Relaxed structures from a DFT study of the reaction C6H15OSi* + H* → C6H16OSi at a full inhibitor layer of (tert-butyl)(dimethylamino)dimethylsilane (bound by SiMe2(tBu)(NMe2) + H* → SiC6H15* + C2H7N; 2.1 per nm²) on amorphous SiO2 with 4.1 OH per nm²

They can include metastable forms and reference structures, such as a clean host or a free molecule. Learned potentials proposed many of the starting structures, and made any amorphous part.

A slab (C18H54O60Si32), relaxed in r2SCAN+rVV10 with the first 34 atoms held:
164
Lattice="12.0481 0 0 -0.1842 12.0409 0 0 0 30" pbc="T T F"
H 6.495 8.504 6
H 1.397 2.37 6.221
H 5.891 4.253 6.189
H 11.44 11.547 6.235
O 0.269 11.591 6.618
O 0.771 2.226 6.933
O 8.161 3.645 7.092
H 10.633 4.226 7.212
Si 6.606 3.958 7.436
Si 6.571 8.685 7.449
Si 0.771 0.764 7.654
O 7.192 10.182 7.744
H 2.94 4.14 7.884
Si 9.444 3.98 8.027
O 5.941 2.668 8.148
O 7.549 7.546 8.092
O 5.076 8.57 8.086
O 2.237 0.405 8.21
O 6.488 5.182 8.481
O 9.145 0.083 8.704
O 11.695 0.874 8.784
O 9.067 5.368 8.81
O 3.884 10.753 8.875
O 9.703 2.679 8.951
Si 7.654 6.183 8.968
Si 7.948 10.878 9.001
Si 3.326 0.06 9.346
Si 10.2 1.178 9.301
Si 4.285 9.267 9.312
O 8.806 9.659 9.647
O 2.968 8.441 9.835
O 6.863 11.426 10.101
O 5.329 9.28 10.562
O 2.308 11.819 10.685
Si 3.013 4.301 9.328
O 3.041 5.897 9.458
O 4.474 1.159 9.662
Si 5.36 2.514 9.661
O 4.373 3.737 9.991
O 1.792 3.614 10.143
O 7.269 6.461 10.505
Si 2.862 7.02 10.573
O 6.537 2.637 10.779
O 10.331 1.095 10.907
Si 9.22 9.471 11.205
O 1.418 6.777 11.269
O 10.702 9.998 11.495
O 11.73 3.274 11.552
O 4.141 7.041 11.587
Si 1.298 3.326 11.662
O 9.009 7.953 11.686
Si 7.118 11.46 11.727
O 9.04 3.17 11.772
Si 10.453 2.361 11.925
Si 7.665 7.082 11.926
Si 4.974 8.409 11.921
Si 7.596 2.451 11.988
Si 1.979 0.297 12.12
O 7.89 0.867 12.081
O 8.221 10.364 12.091
O 1.961 1.93 12.197
O 0.293 11.836 12.349
O 6.417 7.975 12.526
O 1.718 4.576 12.637
Si 1.19 6.121 12.742
Si 11.393 10.626 12.817
O 5.952 11.172 12.822
O 3.994 9.266 12.875
O 7.98 5.938 13.008
O 2.711 11.621 13.249
O 11.733 6.127 13.338
O 10.72 1.853 13.425
O 0.222 9.388 13.38
O 7.081 2.845 13.477
O 1.956 7.202 13.699
Si 3.336 10.293 13.942
O 10.326 11.288 13.863
Si 1.146 8.474 14.354
Si 10.261 0.741 14.508
Si 5.929 11.278 14.469
Si 8.355 6.173 14.573
O 9.706 7.064 14.658
Si 7.306 1.924 14.813
H 1.685 2.2 14.847
Si 11.228 6.569 14.846
H 6.713 7.66 14.819
O 6.161 0.799 14.851
O 8.718 1.132 14.852
H 4.518 4.148 14.916
O 2.281 9.488 14.878
O 4.472 10.787 14.95
O 8.716 4.796 15.329
O 7.138 6.945 15.307
O 7.008 10.391 15.266
O 0.121 7.785 15.4
H 0.575 3.438 15.455
H 5.385 5.508 15.641
H 8.036 4.186 15.683
C 1.25 2.634 15.752
O 11.098 0.835 15.861
C 4.793 4.621 15.864
H 10.514 4.832 15.925
O 11.335 5.351 15.898
O 7.068 2.886 16.098
H 1.852 11.655 16.076
H 9.616 9.467 16.221
H 2.067 3.085 16.317
H 3.866 4.948 16.343
H 4.738 8.661 16.252
H 4.133 1.555 16.352
Si 0.377 1.32 16.736
Si 5.684 3.398 16.944
H 8.738 8.109 16.924
Si 7.371 10.2 16.905
H 5.775 7.463 17.039
C 8.919 9.179 17.012
C 1.293 11.881 16.983
H 8.862 0.239 17.244
C 5.153 8.338 17.209
C 4.556 1.96 17.273
H 0.721 10.99 17.252
H 4.441 10.998 17.432
H 7.143 0.561 17.469
C 7.749 11.871 17.641
H 9.805 2.447 17.651
H 10.937 3.812 17.746
H 7.201 5.905 17.67
H 2.211 0.019 17.773
H 5.047 1.146 17.802
H 4.307 8.033 17.837
H 3.727 2.304 17.899
C 5.924 9.459 17.912
H 8.351 4.596 17.973
H 9.407 9.363 17.973
C 10.617 2.89 18.235
C 4.92 10.551 18.304
C 11.791 1.923 18.413
C 7.463 5.099 18.36
H 1.202 3.54 18.634
C 6.305 4.118 18.576
H 10.582 0.121 18.718
H 4.802 5.71 18.651
H 7.867 11.771 18.724
H 4.127 10.109 18.919
H 5.386 11.343 18.894
H 7.599 2.417 19.048
H 7.226 8.068 19
C 11.336 0.713 19.24
C 0.871 2.643 19.164
H 10.205 3.167 19.213
C 5.138 4.858 19.246
C 6.539 8.89 19.203
H 1.74 1.994 19.315
H 7.74 5.558 19.316
H 4.278 4.204 19.42
H 0.124 0.052 19.482
C 6.784 2.989 19.498
H 5.979 2.295 19.749
H 5.741 8.505 19.848
H 7.079 9.652 19.774
H 10.895 1.05 20.186
H 0.523 2.955 20.155
H 5.456 5.244 20.221
H 7.158 3.413 20.437

A slab (C12H38O59Si31), relaxed in r2SCAN+rVV10 with the first 34 atoms held:
140
Lattice="12.0481 0 0 -0.1842 12.0409 0 0 0 30" pbc="T T F"
H 6.495 8.504 6
H 1.397 2.37 6.221
H 5.891 4.253 6.189
H 11.44 11.547 6.235
O 0.269 11.591 6.618
O 0.771 2.226 6.933
O 8.161 3.645 7.092
H 10.633 4.226 7.212
Si 6.606 3.958 7.436
Si 6.571 8.685 7.449
Si 0.771 0.764 7.654
O 7.192 10.182 7.744
H 2.94 4.14 7.884
Si 9.444 3.98 8.027
O 5.941 2.668 8.148
O 7.549 7.546 8.092
O 5.076 8.57 8.086
O 2.237 0.405 8.21
O 6.488 5.182 8.481
O 9.145 0.083 8.704
O 11.695 0.874 8.784
O 9.067 5.368 8.81
O 3.884 10.753 8.875
O 9.703 2.679 8.951
Si 7.654 6.183 8.968
Si 7.948 10.878 9.001
Si 3.326 0.06 9.346
Si 10.2 1.178 9.301
Si 4.285 9.267 9.312
O 8.806 9.659 9.647
O 2.968 8.441 9.835
O 6.863 11.426 10.101
O 5.329 9.28 10.562
O 2.308 11.819 10.685
Si 3.091 4.321 9.328
O 3.181 5.911 9.498
Si 5.371 2.486 9.63
O 4.474 1.149 9.664
O 4.425 3.72 10.016
O 1.858 3.653 10.128
O 6.686 2.57 10.547
O 7.326 6.41 10.537
Si 2.873 7.035 10.586
O 10.432 1.149 10.894
O 1.393 6.751 11.185
Si 9.095 9.452 11.25
O 11.779 3.381 11.455
Si 1.339 3.37 11.631
O 10.554 10.034 11.562
O 9.12 3.242 11.712
O 4.06 7.14 11.696
Si 7.114 11.566 11.73
Si 7.707 2.439 11.762
O 8.965 7.931 11.785
O 8.134 0.888 11.885
Si 10.541 2.445 11.861
Si 7.667 6.973 12.011
Si 5.002 8.447 11.974
Si 1.923 0.316 12.087
O 8.011 10.293 12.115
O 1.938 1.951 12.172
O 0.219 11.886 12.242
O 1.728 4.612 12.632
O 6.402 7.864 12.557
Si 1.124 6.138 12.666
Si 11.315 10.722 12.803
O 5.953 11.712 12.87
O 4.208 9.414 13.007
O 6.931 2.84 13.098
O 7.975 5.8 13.087
O 11.631 6.083 13.183
O 2.586 11.602 13.228
O 10.856 2.001 13.379
O 0.158 9.538 13.443
O 1.818 7.266 13.625
O 10.274 11.446 13.829
Si 3.36 10.402 13.993
Si 1.04 8.52 14.338
Si 10.272 0.915 14.435
Si 5.867 11.853 14.526
O 8.73 1.363 14.648
Si 7.474 2.387 14.559
Si 8.229 5.43 14.667
Si 11.325 6.265 14.796
O 2.284 9.482 14.845
H 1.118 2.783 14.853
O 4.4 11.24 14.918
O 6.251 1.38 15.042
O 9.752 5.931 15.019
O 7.982 3.855 15.115
H 2.197 1.457 15.189
H 6.755 7.028 15.162
O -0.113 7.743 15.238
O 6.949 10.916 15.248
H 0.071 4.296 15.538
O 7.166 6.258 15.565
C 1.569 2.213 15.669
O 0.196 5.241 15.656
O 11.046 0.995 15.825
H 9.573 9.716 15.796
H 5.028 8.944 16.035
H 2.234 2.882 16.217
H 8.545 8.334 16.195
C 8.876 9.317 16.537
H 1.232 11.201 16.507
Si 0.318 1.352 16.767
Si 7.468 10.507 16.78
H 10.623 3.841 16.984
H 5.967 7.753 16.96
C 5.335 8.638 17.038
H 9.179 0.363 17.216
H 4.566 11.303 17.325
C 0.861 11.785 17.353
H 9.431 9.166 17.467
C 8.245 0.005 17.648
H 7.511 0.811 17.589
H 9.65 2.521 17.629
H 4.428 8.337 17.576
C 10.484 3.189 17.849
C 6.053 9.759 17.798
H 0.995 4.149 17.896
H 0.13 11.177 17.891
H 1.709 11.955 18.022
C 11.751 2.408 18.225
C 5.042 10.845 18.193
C 0.8 3.392 18.657
H 10.186 3.833 18.684
H 8.24 11.841 18.707
H 4.248 10.401 18.804
H 5.508 11.636 18.786
H 1.744 2.886 18.883
H 7.36 8.36 18.865
C 6.65 9.162 19.082
H 10.67 0.745 19.164
C 11.419 1.499 19.417
H 0.486 3.914 19.568
H 5.851 8.736 19.699
H 7.161 9.915 19.688
H 0.255 0.981 19.794
H 11.013 2.103 20.237

A molecule (C6H16OSi), relaxed in r2SCAN+rVV10:
24
C6H16OSi
H 1.725 0.244 -2.162
O 1.207 -0.533 -1.948
Si -0.136 -0.312 -0.998
C -0.977 -1.971 -0.99
H -1.348 -2.214 -1.988
H -1.826 -1.994 -0.304
H -0.282 -2.759 -0.694
C -1.25 0.987 -1.751
H -1.481 0.73 -2.787
H -0.792 1.979 -1.75
H -2.197 1.063 -1.211
C 1.321 1.427 0.655
C 0.395 0.208 0.745
C 1.153 -0.944 1.414
C -0.83 0.57 1.591
H 1.625 1.748 1.658
H 2.235 1.2 0.1
H 0.833 2.28 0.176
H 2.012 -1.262 0.818
H 1.526 -0.632 2.397
H 0.51 -1.813 1.568
H -1.368 1.428 1.182
H -1.534 -0.263 1.668
H -0.522 0.832 2.611
